Relaxed crystal structures

Zr5AgGa3 (P63/mcm), relaxed in r2SCAN:
{"group": "P6_3/mcm", "cell": {"a": 8.416, "c": 5.739}, "sites": [["Zr", "4d", "1/3", "2/3", 0], ["Zr", "6g", 0.308, 0, 0.25], ["Ga", "6g", 0.6419, 0, 0.25], ["Ag", "2b", 0, 0, 0]]}

Zr7AgGa2 (P4/mmm), relaxed in r2SCAN:
{"group": "P4/mmm", "cell": {"a": 4.331, "c": 21.697}, "sites": [["Ag", "1a", 0, 0, 0], ["Ag", "1c", 0.5, 0.5, 0], ["Zr", "4i", 0, 0.5, 0.0993], ["Ga", "2g", 0, 0, 0.1962], ["Zr", "2h", 0.5, 0.5, 0.1981], ["Zr", "4i", 0, 0.5, 0.2994], ["Ga", "2g", 0, 0, 0.3993], ["Zr", "2h", 0.5, 0.5, 0.3994], ["Zr", "2e", 0, 0.5, 0.5]]}

Zr7AgGa2 (P4/mmm), relaxed in PBEsol:
{"group": "P4/mmm", "cell": {"a": 4.283, "c": 21.424}, "sites": [["Ag", "1a", 0, 0, 0], ["Ag", "1c", 0.5, 0.5, 0], ["Zr", "4i", 0, 0.5, 0.0993], ["Ga", "2g", 0, 0, 0.1965], ["Zr", "2h", 0.5, 0.5, 0.1984], ["Zr", "4i", 0, 0.5, 0.2995], ["Ga", "2g", 0, 0, 0.3993], ["Zr", "2h", 0.5, 0.5, 0.3994], ["Zr", "2e", 0, 0.5, 0.5]]}

Hf7AgGa2 (P4/mmm), relaxed in r2SCAN:
{"group": "P4/mmm", "cell": {"a": 4.279, "c": 21.413}, "sites": [["Ag", "1a", 0, 0, 0], ["Ag", "1c", 0.5, 0.5, 0], ["Hf", "4i", 0, 0.5, 0.0994], ["Ga", "2g", 0, 0, 0.1964], ["Hf", "2h", 0.5, 0.5, 0.1981], ["Hf", "4i", 0, 0.5, 0.2997], ["Ga", "2g", 0, 0, 0.3994], ["Hf", "2h", 0.5, 0.5, 0.3995], ["Hf", "2e", 0, 0.5, 0.5]]}

Ti7AgGa2 (P4/mmm), relaxed in PBEsol:
{"group": "P4/mmm", "cell": {"a": 3.96, "c": 20.099}, "sites": [["Ag", "1a", 0, 0, 0], ["Ag", "1c", 0.5, 0.5, 0], ["Ti", "4i", 0, 0.5, 0.1057], ["Ga", "2g", 0, 0, 0.2013], ["Ti", "2h", 0.5, 0.5, 0.2018], ["Ti", "4i", 0, 0.5, 0.3025], ["Ga", "2g", 0, 0, 0.4009], ["Ti", "2h", 0.5, 0.5, 0.4008], ["Ti", "2e", 0, 0.5, 0.5]]}
